Relaxed structures: AlAs0.1875P0.8125/AlP on AlP(001)

Each layer is strained to the substrate's lattice, and an alloy is one quasirandom cell.

A superlattice of the two layers (Al48As5P43), relaxed in r2SCAN:
96
Lattice="7.7259 0 0 0 7.7259 0 0 0 32.9976" pbc="T T T"
Al 0.001 3.863 0.703
Al 3.862 3.873 0.687
Al 3.903 7.715 0.655
Al 7.685 7.725 0.671
P 1.94 3.873 2.071
P 5.786 3.872 2.055
As 1.939 7.715 2.073
P 5.786 7.715 2.073
Al 5.753 1.942 3.412
Al 1.974 1.972 3.462
Al 1.934 5.754 3.501
Al 5.791 5.782 3.452
P 3.88 1.947 4.848
As 7.711 1.946 4.843
P 3.878 5.779 4.847
P 7.71 5.777 4.845
Al 3.871 3.865 6.24
Al 3.903 7.724 6.195
Al 7.683 7.684 6.229
Al 7.718 3.901 6.275
P 1.939 3.869 7.623
P 5.786 3.869 7.623
As 1.939 7.721 7.623
P 5.785 7.72 7.624
Al 5.794 1.94 8.985
Al 1.931 1.973 9.031
Al 1.937 5.754 9.038
Al 5.788 5.786 8.993
P 3.878 1.947 10.377
P 7.71 1.947 10.377
P 3.878 5.779 10.377
P 7.71 5.779 10.378
Al 7.685 0.001 11.722
Al 3.902 7.72 11.714
Al 3.875 3.869 11.763
Al 7.714 3.863 11.771
P 1.938 3.873 13.126
P 5.788 3.871 13.144
As 1.936 7.718 13.127
P 5.788 7.718 13.128
Al 5.753 1.93 14.485
Al 1.974 1.974 14.518
Al 5.793 5.796 14.522
Al 1.933 5.754 14.554
P 3.872 1.938 15.911
As 7.718 1.937 15.908
P 3.871 5.789 15.907
P 7.718 5.788 15.908
Al 3.873 3.867 17.285
Al 7.717 3.903 17.322
Al 0.001 7.686 17.31
Al 3.863 7.723 17.273
P 1.941 3.871 18.658
P 5.785 3.871 18.676
P 1.941 7.718 18.657
P 5.785 7.718 18.658
Al 1.933 1.932 20.017
Al 5.794 1.928 20.023
Al 1.941 5.794 20.032
Al 5.785 5.798 20.038
P 0.002 1.93 21.385
P 3.862 1.93 21.389
P 0.002 5.796 21.389
P 3.862 5.796 21.407
Al 0.001 0.001 22.755
Al 3.862 0.004 22.761
Al 0 3.862 22.753
Al 3.863 3.859 22.76
P 1.93 0.001 24.122
P 5.796 0.001 24.122
P 1.93 3.862 24.122
P 5.796 3.862 24.122
Al 1.931 1.931 25.487
Al 5.795 1.931 25.488
Al 1.931 5.795 25.486
Al 5.795 5.795 25.487
P 0.001 1.93 26.852
P 3.862 1.93 26.852
P 0.001 5.796 26.852
P 3.862 5.796 26.852
Al 0 0.001 28.219
Al 3.863 0 28.221
Al 0.004 3.862 28.213
Al 3.859 3.863 28.215
P 1.93 0.002 29.587
P 5.796 0.002 29.586
P 1.93 3.861 29.586
P 5.796 3.861 29.569
Al 5.795 1.941 30.944
Al 1.927 5.795 30.949
Al 5.799 5.785 30.937
Al 1.931 1.931 30.956
P 3.869 1.939 32.316
P 7.719 1.939 32.319
P 3.869 5.786 32.296
P 7.719 5.786 32.316
